Relaxed crystal structures

Al7Ge8SbO28 (P1), relaxed in HSE06:
{"group": "P1", "cell": {"a": 7.213, "b": 10.018, "c": 7.796, "alpha": 114.06, "beta": 89.62, "gamma": 90.26}, "sites": [["Sb", "1a", 0.5211, 0.5303, 0.2407], ["Al", "1a", 0.9296, 0.4762, 0.3212], ["Al", "1a", 0.6833, 0.971, 0.412], ["Al", "1a", 0.8047, 0.0001, 0.0614], ["Al", "1a", 0.0745, 0.5289, 0.6855], ["Al", "1a", 0.4346, 0.4754, 0.8149], ["Al", "1a", 0.1667, 0.9901, 0.9105], ["Al", "1a", 0.3201, 0.0268, 0.5889], ["Ge", "1a", 0.1547, 0.2055, 0.35], ["Ge", "1a", 0.3319, 0.7951, 0.1439], ["Ge", "1a", 0.5927, 0.2777, 0.3927], ["Ge", "1a", 0.9035, 0.6987, 0.1086], ["Ge", "1a", 0.6621, 0.2098, 0.8494], ["Ge", "1a", 0.813, 0.7877, 0.6498], ["Ge", "1a", 0.0902, 0.3013, 0.8938], ["Ge", "1a", 0.4323, 0.7605, 0.7208], ["O", "1a", 0.1247, 0.7415, 0.2115], ["O", "1a", 0.3745, 0.2471, 0.2859], ["O", "1a", 0.4426, 0.9017, 0.3552], ["O", "1a", 0.0463, 0.0968, 0.1367], ["O", "1a", 0.7937, 0.5898, 0.2122], ["O", "1a", 0.7038, 0.3903, 0.296], ["O", "1a", 0.9592, 0.6275, 0.5497], ["O", "1a", 0.5292, 0.3717, 0.9502], ["O", "1a", 0.2889, 0.885, 0.6757], ["O", "1a", 0.217, 0.1378, 0.8374], ["O", "1a", 0.8283, 0.8958, 0.5252], ["O", "1a", 0.6787, 0.122, 0.9948], ["O", "1a", 0.5858, 0.686, 0.5178], ["O", "1a", 0.083, 0.4014, 0.132], ["O", "1a", 0.642, 0.8263, 0.841], ["O", "1a", 0.8764, 0.2557, 0.784], ["O", "1a", 0.9538, 0.8985, 0.8533], ["O", "1a", 0.5535, 0.0983, 0.635], ["O", "1a", 0.3127, 0.6024, 0.7112], ["O", "1a", 0.2002, 0.4059, 0.7868], ["O", "1a", 0.4699, 0.6379, 0.0341], ["O", "1a", 0.0362, 0.3743, 0.4581], ["O", "1a", 0.7884, 0.8659, 0.1718], ["O", "1a", 0.7146, 0.114, 0.3257], ["O", "1a", 0.3144, 0.8791, -0.0118], ["O", "1a", 0.1714, 0.1077, 0.4843], ["O", "1a", 0.9195, 0.6014, 0.8724], ["O", "1a", 0.5809, 0.3861, 0.6262]]}

LuAl7Ge8O28 (P1), no spin, relaxed in HSE06:
{"group": "P1", "cell": {"a": 7.18, "b": 9.939, "c": 7.894, "alpha": 112.68, "beta": 89.59, "gamma": 90.12}, "sites": [["Lu", "1a", 0.5361, 0.5012, 0.1969], ["Al", "1a", 0.9497, 0.4822, 0.3198], ["Al", "1a", 0.6829, 0.9655, 0.4073], ["Al", "1a", 0.8216, 0.0195, 0.0893], ["Al", "1a", 0.0652, 0.5224, 0.6889], ["Al", "1a", 0.4254, 0.4753, 0.8112], ["Al", "1a", 0.1793, 0.9838, 0.9139], ["Al", "1a", 0.3182, 0.0203, 0.5826], ["Ge", "1a", 0.1718, 0.2112, 0.3446], ["Ge", "1a", 0.3455, 0.7951, 0.138], ["Ge", "1a", 0.607, 0.2856, 0.4023], ["Ge", "1a", 0.908, 0.701, 0.1027], ["Ge", "1a", 0.6548, 0.1947, 0.8415], ["Ge", "1a", 0.8432, 0.7937, 0.6528], ["Ge", "1a", 0.0908, 0.2955, 0.8969], ["Ge", "1a", 0.3935, 0.716, 0.6263], ["O", "1a", 0.1264, 0.7541, 0.1984], ["O", "1a", 0.3921, 0.2608, 0.2855], ["O", "1a", 0.4483, 0.892, 0.356], ["O", "1a", 0.0556, 0.1036, 0.1376], ["O", "1a", 0.8152, 0.5987, 0.2221], ["O", "1a", 0.7306, 0.3857, 0.2989], ["O", "1a", 0.9688, 0.6283, 0.5517], ["O", "1a", 0.5067, 0.3472, 0.924], ["O", "1a", 0.2731, 0.8808, 0.6738], ["O", "1a", 0.2148, 0.1297, 0.8304], ["O", "1a", 0.8393, 0.8916, 0.5161], ["O", "1a", 0.6716, 0.1038, 0.9861], ["O", "1a", 0.3608, 0.6153, 0.4009], ["O", "1a", 0.0998, 0.3962, 0.1292], ["O", "1a", 0.6211, 0.7498, 0.7056], ["O", "1a", 0.871, 0.2548, 0.7979], ["O", "1a", 0.9477, 0.9003, 0.8669], ["O", "1a", 0.5562, 0.0852, 0.6286], ["O", "1a", 0.2933, 0.6086, 0.7346], ["O", "1a", 0.1908, 0.4004, 0.7847], ["O", "1a", 0.4672, 0.6281, 0.0308], ["O", "1a", 0.0509, 0.3769, 0.4574], ["O", "1a", 0.7793, 0.8667, 0.163], ["O", "1a", 0.7251, 0.1183, 0.3371], ["O", "1a", 0.3382, 0.903, 0.0135], ["O", "1a", 0.1856, 0.1105, 0.4767], ["O", "1a", 0.9089, 0.6011, 0.8715], ["O", "1a", 0.5771, 0.3951, 0.6265]]}

BiAl7Ge8O28 (P1), relaxed in HSE06:
{"group": "P1", "cell": {"a": 7.208, "b": 10.031, "c": 7.818, "alpha": 114.06, "beta": 89.53, "gamma": 90.43}, "sites": [["Bi", "1a", 0.5014, 0.524, 0.2436], ["Al", "1a", 0.9288, 0.4769, 0.3199], ["Al", "1a", 0.6842, 0.9673, 0.4116], ["Al", "1a", 0.8001, -0.005, 0.0581], ["Al", "1a", 0.0732, 0.5289, 0.6855], ["Al", "1a", 0.4332, 0.4732, 0.8117], ["Al", "1a", 0.165, 0.9911, 0.9107], ["Al", "1a", 0.3201, 0.0261, 0.5884], ["Ge", "1a", 0.1564, 0.2066, 0.3485], ["Ge", "1a", 0.3313, 0.7946, 0.1437], ["Ge", "1a", 0.5971, 0.2753, 0.3936], ["Ge", "1a", 0.9044, 0.696, 0.1106], ["Ge", "1a", 0.6597, 0.2074, 0.8491], ["Ge", "1a", 0.8116, 0.7866, 0.651], ["Ge", "1a", 0.0906, 0.3028, 0.896], ["Ge", "1a", 0.4318, 0.7636, 0.7287], ["O", "1a", 0.1261, 0.7405, 0.214], ["O", "1a", 0.3766, 0.2554, 0.2895], ["O", "1a", 0.443, 0.8981, 0.3548], ["O", "1a", 0.0471, 0.0979, 0.1363], ["O", "1a", 0.7971, 0.5879, 0.2134], ["O", "1a", 0.7093, 0.3841, 0.2944], ["O", "1a", 0.958, 0.6268, 0.5506], ["O", "1a", 0.5193, 0.3645, 0.9427], ["O", "1a", 0.2896, 0.8865, 0.679], ["O", "1a", 0.2142, 0.1378, 0.8357], ["O", "1a", 0.8294, 0.8956, 0.528], ["O", "1a", 0.6761, 0.1192, 0.9935], ["O", "1a", 0.5839, 0.6893, 0.5266], ["O", "1a", 0.0927, 0.405, 0.1349], ["O", "1a", 0.6432, 0.8278, 0.8478], ["O", "1a", 0.8744, 0.2593, 0.7916], ["O", "1a", 0.9538, 0.8975, 0.8538], ["O", "1a", 0.5547, 0.0956, 0.6332], ["O", "1a", 0.3125, 0.6021, 0.7101], ["O", "1a", 0.1979, 0.4051, 0.7846], ["O", "1a", 0.464, 0.635, 0.0324], ["O", "1a", 0.038, 0.3747, 0.4574], ["O", "1a", 0.7905, 0.8635, 0.1733], ["O", "1a", 0.7118, 0.1093, 0.3235], ["O", "1a", 0.3133, 0.8792, -0.0111], ["O", "1a", 0.1768, 0.1073, 0.4802], ["O", "1a", 0.9213, 0.6025, 0.8742], ["O", "1a", 0.5828, 0.3856, 0.6259]]}

InAl7Ge8O28 (P1), relaxed in HSE06:
{"group": "P1", "cell": {"a": 7.221, "b": 9.94, "c": 7.86, "alpha": 113.06, "beta": 89.67, "gamma": 89.63}, "sites": [["In", "1a", 0.5516, 0.5161, 0.1947], ["Al", "1a", 0.9446, 0.4794, 0.3198], ["Al", "1a", 0.6815, 0.9705, 0.4093], ["Al", "1a", 0.8203, 0.0207, 0.0896], ["Al", "1a", 0.0654, 0.5219, 0.6876], ["Al", "1a", 0.4233, 0.4758, 0.8118], ["Al", "1a", 0.1769, 0.9819, 0.9117], ["Al", "1a", 0.3178, 0.0202, 0.5842], ["Ge", "1a", 0.1657, 0.207, 0.3465], ["Ge", "1a", 0.3446, 0.7988, 0.1395], ["Ge", "1a", 0.5979, 0.2875, 0.398], ["Ge", "1a", 0.9113, 0.7047, 0.104], ["Ge", "1a", 0.6554, 0.1986, 0.8446], ["Ge", "1a", 0.8416, 0.7933, 0.6501], ["Ge", "1a", 0.0882, 0.294, 0.8945], ["Ge", "1a", 0.3953, 0.7109, 0.6181], ["O", "1a", 0.1277, 0.7582, 0.2007], ["O", "1a", 0.3843, 0.25, 0.2849], ["O", "1a", 0.4497, 0.8938, 0.3574], ["O", "1a", 0.0521, 0.1009, 0.137], ["O", "1a", 0.8207, 0.6039, 0.2254], ["O", "1a", 0.7198, 0.3902, 0.2968], ["O", "1a", 0.9697, 0.6279, 0.5499], ["O", "1a", 0.5121, 0.3558, 0.935], ["O", "1a", 0.2734, 0.8766, 0.6687], ["O", "1a", 0.2147, 0.1283, 0.8307], ["O", "1a", 0.8355, 0.8943, 0.5175], ["O", "1a", 0.6716, 0.1048, 0.9857], ["O", "1a", 0.3638, 0.6064, 0.3898], ["O", "1a", 0.0892, 0.3916, 0.128], ["O", "1a", 0.621, 0.7457, 0.6982], ["O", "1a", 0.8703, 0.2528, 0.7933], ["O", "1a", 0.9466, 0.8988, 0.865], ["O", "1a", 0.5523, 0.0904, 0.6318], ["O", "1a", 0.2927, 0.6066, 0.7291], ["O", "1a", 0.1915, 0.3998, 0.7855], ["O", "1a", 0.4675, 0.6318, 0.0288], ["O", "1a", 0.0428, 0.3738, 0.4577], ["O", "1a", 0.7788, 0.8687, 0.1633], ["O", "1a", 0.723, 0.1219, 0.3372], ["O", "1a", 0.338, 0.9038, 0.0122], ["O", "1a", 0.1769, 0.1063, 0.4789], ["O", "1a", 0.9108, 0.6016, 0.872], ["O", "1a", 0.5738, 0.3939, 0.6264]]}

Al8SnGe7O28 (P1), relaxed in HSE06:
{"group": "P1", "cell": {"a": 7.251, "b": 9.966, "c": 7.748, "alpha": 112.63, "beta": 89.53, "gamma": 88.75}, "sites": [["Al", "1a", 0.5701, 0.5219, 0.1836], ["Al", "1a", 0.928, 0.4839, 0.3203], ["Al", "1a", 0.6763, 0.9798, 0.4094], ["Al", "1a", 0.8123, 0.0191, 0.0799], ["Al", "1a", 0.0665, 0.5287, 0.6887], ["Al", "1a", 0.426, 0.4771, 0.8187], ["Al", "1a", 0.1723, 0.9732, 0.9082], ["Al", "1a", 0.3234, 0.0191, 0.5944], ["Sn", "1a", 0.1533, 0.2059, 0.3529], ["Ge", "1a", 0.338, 0.7931, 0.1546], ["Ge", "1a", 0.6001, 0.2977, 0.3984], ["Ge", "1a", 0.9063, 0.7103, 0.1098], ["Ge", "1a", 0.6552, 0.2065, 0.8503], ["Ge", "1a", 0.8366, 0.7942, 0.6453], ["Ge", "1a", 0.0915, 0.2908, 0.8982], ["Ge", "1a", 0.4079, 0.7037, 0.6058], ["O", "1a", 0.1219, 0.7473, 0.2131], ["O", "1a", 0.3898, 0.258, 0.2899], ["O", "1a", 0.4493, 0.8986, 0.3648], ["O", "1a", 0.0373, 0.0946, 0.1189], ["O", "1a", 0.7988, 0.6021, 0.2142], ["O", "1a", 0.7021, 0.4028, 0.2865], ["O", "1a", 0.9745, 0.635, 0.5409], ["O", "1a", 0.5271, 0.3724, 0.9598], ["O", "1a", 0.2802, 0.8697, 0.6677], ["O", "1a", 0.2245, 0.1269, 0.8412], ["O", "1a", 0.8243, 0.894, 0.5106], ["O", "1a", 0.6578, 0.1011, 0.9791], ["O", "1a", 0.4172, 0.6059, 0.3708], ["O", "1a", 0.081, 0.3888, 0.1352], ["O", "1a", 0.6233, 0.746, 0.707], ["O", "1a", 0.8747, 0.2501, 0.7975], ["O", "1a", 0.9427, 0.8963, 0.8567], ["O", "1a", 0.549, 0.1032, 0.6352], ["O", "1a", 0.2986, 0.5995, 0.7156], ["O", "1a", 0.1964, 0.3973, 0.7869], ["O", "1a", 0.4671, 0.6276, 0.0429], ["O", "1a", 0.0092, 0.3849, 0.4729], ["O", "1a", 0.7739, 0.8732, 0.1623], ["O", "1a", 0.7257, 0.1298, 0.3359], ["O", "1a", 0.3213, 0.8961, 0.0227], ["O", "1a", 0.1562, 0.087, 0.492], ["O", "1a", 0.9171, 0.6108, 0.8754], ["O", "1a", 0.5823, 0.3959, 0.6335]]}

GaAl7Ge8O28 (P1), relaxed in HSE06:
{"group": "P1", "cell": {"a": 7.211, "b": 9.913, "c": 7.772, "alpha": 113.12, "beta": 89.78, "gamma": 89.11}, "sites": [["Ga", "1a", 0.5664, 0.5216, 0.1867], ["Al", "1a", 0.9339, 0.4781, 0.3181], ["Al", "1a", 0.6802, 0.9764, 0.4116], ["Al", "1a", 0.8199, 0.0219, 0.0891], ["Al", "1a", 0.0691, 0.5221, 0.6848], ["Al", "1a", 0.4274, 0.4779, 0.8155], ["Al", "1a", 0.1787, 0.9792, 0.9116], ["Al", "1a", 0.3194, 0.0215, 0.5874], ["Ge", "1a", 0.1598, 0.206, 0.3497], ["Ge", "1a", 0.3425, 0.7962, 0.1467], ["Ge", "1a", 0.5926, 0.292, 0.3956], ["Ge", "1a", 0.9089, 0.7063, 0.1052], ["Ge", "1a", 0.657, 0.2045, 0.8498], ["Ge", "1a", 0.8425, 0.7939, 0.649], ["Ge", "1a", 0.0905, 0.294, 0.8944], ["Ge", "1a", 0.405, 0.7069, 0.6078], ["O", "1a", 0.1256, 0.7529, 0.2068], ["O", "1a", 0.3772, 0.249, 0.2889], ["O", "1a", 0.4497, 0.8976, 0.3626], ["O", "1a", 0.0503, 0.1011, 0.1365], ["O", "1a", 0.8069, 0.6033, 0.2207], ["O", "1a", 0.7056, 0.3963, 0.2892], ["O", "1a", 0.973, 0.6284, 0.5442], ["O", "1a", 0.5215, 0.3678, 0.9528], ["O", "1a", 0.2768, 0.8726, 0.6645], ["O", "1a", 0.2195, 0.1281, 0.8346], ["O", "1a", 0.834, 0.8961, 0.5167], ["O", "1a", 0.6683, 0.1047, 0.985], ["O", "1a", 0.3994, 0.603, 0.3731], ["O", "1a", 0.0839, 0.3943, 0.1294], ["O", "1a", 0.6245, 0.7478, 0.7042], ["O", "1a", 0.8732, 0.2514, 0.7917], ["O", "1a", 0.9487, 0.8987, 0.8643], ["O", "1a", 0.5505, 0.0985, 0.6357], ["O", "1a", 0.2984, 0.6027, 0.7185], ["O", "1a", 0.1971, 0.3994, 0.7851], ["O", "1a", 0.4715, 0.6308, 0.0366], ["O", "1a", 0.0315, 0.3721, 0.4585], ["O", "1a", 0.7777, 0.8712, 0.1637], ["O", "1a", 0.7221, 0.1266, 0.337], ["O", "1a", 0.3345, 0.8991, 0.0153], ["O", "1a", 0.1692, 0.1046, 0.483], ["O", "1a", 0.9148, 0.6035, 0.8708], ["O", "1a", 0.5799, 0.3945, 0.6296]]}

Al8TiGe7O28 (P1), relaxed in HSE06:
{"group": "P1", "cell": {"a": 7.219, "b": 9.93, "c": 7.733, "alpha": 112.44, "beta": 89.7, "gamma": 88.67}, "sites": [["Al", "1a", 0.5701, 0.5219, 0.1836], ["Al", "1a", 0.9281, 0.4806, 0.322], ["Al", "1a", 0.6763, 0.979, 0.4092], ["Al", "1a", 0.8154, 0.0194, 0.0818], ["Al", "1a", 0.0664, 0.5252, 0.6875], ["Al", "1a", 0.4272, 0.4781, 0.8185], ["Al", "1a", 0.1732, 0.9736, 0.9072], ["Al", "1a", 0.3204, 0.0212, 0.5902], ["Ti", "1a", 0.1507, 0.2083, 0.3462], ["Ge", "1a", 0.3401, 0.7935, 0.1502], ["Ge", "1a", 0.5989, 0.2964, 0.4007], ["Ge", "1a", 0.906, 0.7089, 0.1077], ["Ge", "1a", 0.6548, 0.2065, 0.8501], ["Ge", "1a", 0.8381, 0.7936, 0.6447], ["Ge", "1a", 0.0902, 0.2928, 0.8995], ["Ge", "1a", 0.4051, 0.7046, 0.6036], ["O", "1a", 0.1225, 0.7504, 0.2106], ["O", "1a", 0.3798, 0.2542, 0.3067], ["O", "1a", 0.4472, 0.8998, 0.3633], ["O", "1a", 0.0439, 0.0929, 0.1249], ["O", "1a", 0.8005, 0.6005, 0.2143], ["O", "1a", 0.6996, 0.4015, 0.2876], ["O", "1a", 0.9744, 0.6327, 0.5408], ["O", "1a", 0.5257, 0.3719, 0.9607], ["O", "1a", 0.2756, 0.8704, 0.6622], ["O", "1a", 0.2201, 0.1263, 0.8352], ["O", "1a", 0.8297, 0.8954, 0.5107], ["O", "1a", 0.6593, 0.1038, 0.9834], ["O", "1a", 0.415, 0.6051, 0.3688], ["O", "1a", 0.0813, 0.3855, 0.1371], ["O", "1a", 0.6221, 0.7476, 0.7039], ["O", "1a", 0.8741, 0.2505, 0.7957], ["O", "1a", 0.943, 0.8964, 0.8575], ["O", "1a", 0.5488, 0.1018, 0.6354], ["O", "1a", 0.2986, 0.5991, 0.7139], ["O", "1a", 0.1963, 0.4012, 0.793], ["O", "1a", 0.4702, 0.6281, 0.0421], ["O", "1a", 0.0141, 0.3786, 0.4714], ["O", "1a", 0.7724, 0.8721, 0.1616], ["O", "1a", 0.7256, 0.1289, 0.3363], ["O", "1a", 0.3283, 0.8922, 0.0122], ["O", "1a", 0.1698, 0.1037, 0.4815], ["O", "1a", 0.9149, 0.6093, 0.8734], ["O", "1a", 0.5856, 0.3961, 0.6355]]}

Al8Ge7SiO28 (P1), relaxed in HSE06:
{"group": "P1", "cell": {"a": 7.168, "b": 9.856, "c": 7.728, "alpha": 113.17, "beta": 90.27, "gamma": 88.87}, "sites": [["Al", "1a", 0.5701, 0.5219, 0.1836], ["Al", "1a", 0.9306, 0.4744, 0.3154], ["Al", "1a", 0.681, 0.9771, 0.413], ["Al", "1a", 0.8247, 0.0236, 0.0931], ["Al", "1a", 0.0712, 0.5177, 0.6802], ["Al", "1a", 0.4318, 0.4785, 0.8153], ["Al", "1a", 0.1829, 0.9805, 0.9133], ["Al", "1a", 0.3166, 0.0235, 0.5845], ["Si", "1a", 0.1599, 0.2061, 0.3489], ["Ge", "1a", 0.344, 0.7944, 0.1468], ["Ge", "1a", 0.587, 0.2922, 0.3929], ["Ge", "1a", 0.9085, 0.7037, 0.1033], ["Ge", "1a", 0.6588, 0.2055, 0.8505], ["Ge", "1a", 0.8447, 0.7935, 0.6514], ["Ge", "1a", 0.0917, 0.2958, 0.8938], ["Ge", "1a", 0.4073, 0.707, 0.605], ["O", "1a", 0.1265, 0.751, 0.207], ["O", "1a", 0.365, 0.2474, 0.2968], ["O", "1a", 0.4497, 0.8983, 0.3639], ["O", "1a", 0.0571, 0.1058, 0.147], ["O", "1a", 0.8013, 0.6004, 0.216], ["O", "1a", 0.6982, 0.3966, 0.2839], ["O", "1a", 0.9718, 0.6246, 0.5417], ["O", "1a", 0.5272, 0.3712, 0.9578], ["O", "1a", 0.2753, 0.8726, 0.6614], ["O", "1a", 0.2207, 0.129, 0.8343], ["O", "1a", 0.8378, 0.8967, 0.5188], ["O", "1a", 0.6712, 0.1057, 0.9868], ["O", "1a", 0.4158, 0.603, 0.3694], ["O", "1a", 0.0848, 0.3982, 0.129], ["O", "1a", 0.6257, 0.7514, 0.7098], ["O", "1a", 0.8747, 0.2501, 0.7877], ["O", "1a", 0.953, 0.8996, 0.8682], ["O", "1a", 0.5498, 0.1, 0.6362], ["O", "1a", 0.3005, 0.6017, 0.715], ["O", "1a", 0.2013, 0.3992, 0.7843], ["O", "1a", 0.4756, 0.6287, 0.041], ["O", "1a", 0.0372, 0.3628, 0.4508], ["O", "1a", 0.7793, 0.8711, 0.1644], ["O", "1a", 0.7202, 0.1276, 0.3372], ["O", "1a", 0.339, 0.8965, 0.0133], ["O", "1a", 0.1746, 0.1128, 0.4765], ["O", "1a", 0.9163, 0.6007, 0.8673], ["O", "1a", 0.5844, 0.3959, 0.6286]]}
